Relaxed structures from a DFT study of these cases:
- Co (P63/mmc)
- pseudomorphic Co on Pd(110)

They can include metastable forms and reference structures, such as a clean host or a free molecule. Learned potentials proposed many of the starting structures, and made any amorphous part.

Whole layers (CoPd11, net moment 6.7 μB), relaxed in r2SCAN+rVV10 with the first 3 atoms held:
12
Lattice="2.7509 0 0 0 3.8904 0 0 0 35.8" pbc="T T F"
Pd 0 0 2
Pd 1.375 1.945 3.376
Pd 0 0 4.751
Pd 1.375 1.945 6.141
Pd 0 0 7.506
Pd 1.375 1.945 8.889
Pd 0 0 10.269
Pd 1.375 1.945 11.649
Pd 0 0 13.039
Pd 1.375 1.945 14.412
Pd 0 0 15.931
Co 1.375 1.945 16.898

Whole layers (CoPd11, net moment 4 μB), relaxed in PBEsol with the first 3 atoms held:
12
Lattice="2.7403 0 0 0 3.8754 0 0 0 35.6618" pbc="T T F"
Pd 0 0 1.992
Pd 1.37 1.938 3.362
Pd 0 0 4.733
Pd 1.37 1.938 6.111
Pd 0 0 7.476
Pd 1.37 1.938 8.849
Pd 0 0 10.222
Pd 1.37 1.938 11.599
Pd 0 0 12.973
Pd 1.37 1.938 14.337
Pd 0 0 15.85
Co 1.37 1.938 16.764

Whole layers (CoPd11, net moment 4.3 μB), relaxed in rev-vdW-DF2 with the first 3 atoms held:
12
Lattice="2.769 0 0 0 3.916 0 0 0 36.0356" pbc="T T F"
Pd 0 0 2.013
Pd 1.385 1.958 3.398
Pd 0 0 4.782
Pd 1.385 1.958 6.176
Pd 0 0 7.556
Pd 1.385 1.958 8.943
Pd 0 0 10.33
Pd 1.385 1.958 11.723
Pd 0 0 13.11
Pd 1.385 1.958 14.49
Pd 0 0 16.019
Co 1.385 1.958 16.945

Whole layers (CoPd11, net moment 5.8 μB), relaxed in RPBE with the first 3 atoms held:
12
Lattice="2.8144 0 0 0 3.9801 0 0 0 36.6255" pbc="T T F"
Pd 0 0 2.046
Pd 1.407 1.99 3.453
Pd 0 0 4.86
Pd 1.407 1.99 6.28
Pd 0 0 7.679
Pd 1.407 1.99 9.089
Pd 0 0 10.502
Pd 1.407 1.99 11.917
Pd 0 0 13.326
Pd 1.407 1.99 14.733
Pd 0 0 16.289
Co 1.407 1.99 17.224

Whole layers (Co2Pd11, net moment 8.6 μB), relaxed in r2SCAN+rVV10 with the first 3 atoms held:
13
Lattice="2.7509 0 0 0 3.8904 0 0 0 35.8" pbc="T T F"
Pd 0 0 2
Pd 1.375 1.945 3.376
Pd 0 0 4.751
Pd 1.375 1.945 6.143
Pd 0 0 7.508
Pd 1.375 1.945 8.891
Pd 0 0 10.273
Pd 1.375 1.945 11.648
Pd 0 0 13.041
Pd 1.375 1.945 14.403
Pd 0 0 15.877
Co 1.375 1.945 16.93
Co 1.375 0 18.15

Whole layers (Co2Pd11, net moment 4.8 μB), relaxed in PBEsol with the first 3 atoms held:
13
Lattice="2.7403 0 0 0 3.8754 0 0 0 35.6618" pbc="T T F"
Pd 0 0 1.992
Pd 1.37 1.938 3.362
Pd 0 0 4.733
Pd 1.37 1.938 6.112
Pd 2.739 0 7.475
Pd 1.368 1.938 8.85
Pd 2.736 0 10.221
Pd 1.362 1.938 11.596
Pd 2.729 0 12.97
Pd 1.366 1.938 14.359
Pd 0.016 0 15.703
Co 1.303 1.938 17.065
Co 2.318 0 18.022

Whole layers (Co2Pd11, net moment 5.1 μB), relaxed in rev-vdW-DF2 with the first 3 atoms held:
13
Lattice="2.769 0 0 0 3.916 0 0 0 36.0356" pbc="T T F"
Pd 0 0 2.013
Pd 1.385 1.958 3.398
Pd 0 0 4.782
Pd 1.385 1.958 6.177
Pd 0.001 0 7.553
Pd 1.385 1.958 8.942
Pd 2.766 0 10.328
Pd 1.379 1.958 11.716
Pd 2.763 0 13.105
Pd 1.391 1.958 14.506
Pd 0.029 0 15.873
Co 1.29 1.958 17.216
Co 2.188 0 18.199

Whole layers (Co2Pd11, net moment 7.3 μB), relaxed in RPBE with the first 3 atoms held:
13
Lattice="2.8144 0 0 0 3.9801 0 0 0 36.6255" pbc="T T F"
Pd 0 0 2.046
Pd 1.407 1.99 3.453
Pd 0 0 4.86
Pd 1.408 1.99 6.28
Pd 0.001 0 7.678
Pd 1.407 1.99 9.09
Pd 2.812 0 10.501
Pd 1.4 1.99 11.912
Pd 2.805 0 13.325
Pd 1.412 1.99 14.749
Pd 0.034 0 16.147
Co 1.266 1.99 17.485
Co 2.108 0 18.483

Whole layers (Co2Pd11, net moment 8.5 μB), relaxed in r2SCAN+rVV10 with the first 3 atoms held:
13
Lattice="2.7509 0 0 0 3.8904 0 0 0 35.8" pbc="T T F"
Pd 0 0 2
Pd 1.375 1.945 3.376
Pd 0 0 4.751
Pd 1.376 1.945 6.142
Pd 0.001 0 7.507
Pd 1.377 1.945 8.893
Pd 0.003 0 10.269
Pd 1.376 1.945 11.65
Pd 2.749 0 13.028
Pd 1.379 1.945 14.433
Pd 0.021 0 15.748
Co 0.221 1.945 17.326
Co 1.522 0 17.929

Whole layers (Co2Pd11, net moment 8.5 μB), relaxed in r2SCAN+rVV10 with the first 3 atoms held:
13
Lattice="2.7509 0 0 0 3.8904 0 0 0 35.8" pbc="T T F"
Pd 0 0 2
Pd 1.375 1.945 3.376
Pd 0 0 4.751
Pd 1.377 1.945 6.142
Pd 0.004 0 7.507
Pd 1.381 1.945 8.892
Pd 0.004 0 10.27
Pd 1.375 1.945 11.649
Pd 2.749 0 13.033
Pd 1.389 1.945 14.426
Pd 0.04 0 15.8
Co 1.156 1.945 17.106
Co 1.995 0 18.107

Whole layers (Co2Pd11, net moment 8.5 μB), relaxed in r2SCAN+rVV10 with the first 3 atoms held:
13
Lattice="2.7509 0 0 0 3.8904 0 0 0 35.8" pbc="T T F"
Pd 0 0 2
Pd 1.375 1.945 3.376
Pd 0 0 4.751
Pd 1.375 1.945 6.142
Pd 2.749 3.89 7.508
Pd 1.372 1.945 8.892
Pd 2.748 3.89 10.271
Pd 1.377 1.944 11.65
Pd 0.005 3.89 13.035
Pd 1.367 1.944 14.428
Pd 2.716 3.89 15.803
Co 1.6 1.945 17.107
Co 0.766 3.89 18.11

Whole layers (Co3Pd11, net moment 7.1 μB), relaxed in PBEsol with the first 3 atoms held:
14
Lattice="2.7403 0 0 0 3.8754 0 0 0 35.6618" pbc="T T F"
Pd 0 0 1.992
Pd 1.37 1.938 3.362
Pd 0 0 4.733
Pd 1.37 1.938 6.111
Pd 0 0 7.477
Pd 1.37 1.938 8.848
Pd 0 0 10.225
Pd 1.371 1.938 11.595
Pd 0.001 0 12.983
Pd 1.37 1.938 14.34
Pd 0 0 15.816
Co 1.37 1.938 16.821
Co 1.371 0 18.148
Co 0.001 1.938 18.723

Whole layers (Co3Pd11, net moment 7.5 μB), relaxed in rev-vdW-DF2 with the first 3 atoms held:
14
Lattice="2.769 0 0 0 3.916 0 0 0 36.0356" pbc="T T F"
Pd 0 0 2.013
Pd 1.385 1.958 3.398
Pd 0 0 4.782
Pd 1.384 1.958 6.177
Pd 2.768 0 7.557
Pd 1.384 1.958 8.943
Pd 2.768 0 10.335
Pd 1.383 1.958 11.719
Pd 2.768 0 13.122
Pd 1.383 1.958 14.494
Pd 2.767 0 15.985
Co 1.382 1.958 17
Co 1.383 0 18.341
Co 2.767 1.958 18.915

Whole layers (Co3Pd11, net moment 9.2 μB), relaxed in RPBE with the first 3 atoms held:
14
Lattice="2.8144 0 0 0 3.9801 0 0 0 36.6255" pbc="T T F"
Pd 0 0 2.046
Pd 1.407 1.99 3.453
Pd 0 0 4.86
Pd 1.407 1.99 6.28
Pd 0 0 7.68
Pd 1.407 1.99 9.089
Pd 0 0 10.506
Pd 1.408 1.99 11.912
Pd 0.001 0 13.339
Pd 1.407 1.99 14.739
Pd 2.814 0 16.255
Co 1.406 1.99 17.281
Co 1.406 0 18.648
Co 2.813 1.99 19.214

Whole layers (Co3Pd11, net moment 10.6 μB), relaxed in r2SCAN+rVV10 with the first 3 atoms held:
14
Lattice="2.7509 0 0 0 3.8904 0 0 0 35.8" pbc="T T F"
Pd 0 0 2
Pd 1.375 1.945 3.376
Pd 0 0 4.751
Pd 1.375 1.945 6.141
Pd 0 0 7.505
Pd 1.375 1.945 8.892
Pd 0 0 10.265
Pd 1.375 1.945 11.653
Pd 0 0 13.024
Pd 1.375 1.945 14.446
Pd 0 0 15.739
Co 0 1.945 17.268
Co 1.375 0 17.955
Co 1.375 1.945 19.24

Whole layers (Co3Pd11, net moment 10.4 μB), relaxed in r2SCAN+rVV10 with the first 3 atoms held:
14
Lattice="2.7509 0 0 0 3.8904 0 0 0 35.8" pbc="T T F"
Pd 0 0 2
Pd 1.375 1.945 3.376
Pd 0 0 4.751
Pd 1.376 1.945 6.141
Pd 0 0 7.508
Pd 1.375 1.945 8.888
Pd 2.75 0 10.274
Pd 1.375 1.945 11.648
Pd 0.001 0 13.046
Pd 1.375 1.945 14.418
Pd 2.746 0 15.895
Co 1.366 1.945 16.911
Co 1.39 0 18.274
Co 0 1.945 18.823

Whole layers (CoPd11, net moment 6.7 μB), relaxed in r2SCAN+rVV10 with the first 3 atoms held:
12
Lattice="2.7509 0 0 0 3.8904 0 0 0 35.8" pbc="T T F"
Pd 0 0 2
Pd 1.375 1.945 3.376
Pd 0 0 4.751
Pd 1.375 1.945 6.139
Pd 0 0 7.508
Pd 1.375 1.945 8.891
Pd 0 0 10.269
Pd 1.375 1.945 11.654
Pd 0 0 13.027
Pd 1.375 1.945 14.419
Co 0 0 15.685
Pd 1.375 1.945 16.997

Whole layers (CoPd11, net moment 4.2 μB), relaxed in PBEsol with the first 3 atoms held:
12
Lattice="2.7403 0 0 0 3.8754 0 0 0 35.6618" pbc="T T F"
Pd 0 0 1.992
Pd 1.37 1.938 3.362
Pd 0 0 4.733
Pd 1.37 1.938 6.113
Pd 0 0 7.478
Pd 1.37 1.938 8.854
Pd 0 0 10.228
Pd 1.37 1.938 11.596
Pd 0 0 12.976
Pd 1.37 1.938 14.331
Co 0 0 15.586
Pd 1.37 1.938 16.864

Whole layers (CoPd11, net moment 4.6 μB), relaxed in rev-vdW-DF2 with the first 3 atoms held:
12
Lattice="2.769 0 0 0 3.916 0 0 0 36.0356" pbc="T T F"
Pd 0 0 2.013
Pd 1.385 1.958 3.398
Pd 0 0 4.782
Pd 1.385 1.958 6.178
Pd 0 0 7.557
Pd 1.385 1.958 8.947
Pd 0 0 10.336
Pd 1.385 1.958 11.718
Pd 0 0 13.112
Pd 1.385 1.958 14.483
Co 0 0 15.745
Pd 1.385 1.958 17.047

Whole layers (CoPd11, net moment 5.8 μB), relaxed in RPBE with the first 3 atoms held:
12
Lattice="2.8144 0 0 0 3.9801 0 0 0 36.6255" pbc="T T F"
Pd 0 0 2.046
Pd 1.407 1.99 3.453
Pd 0 0 4.86
Pd 1.407 1.99 6.281
Pd 0 0 7.681
Pd 1.407 1.99 9.094
Pd 0 0 10.508
Pd 1.407 1.99 11.913
Pd 0 0 13.326
Pd 1.407 1.99 14.733
Co 0 0 15.996
Pd 1.407 1.99 17.337
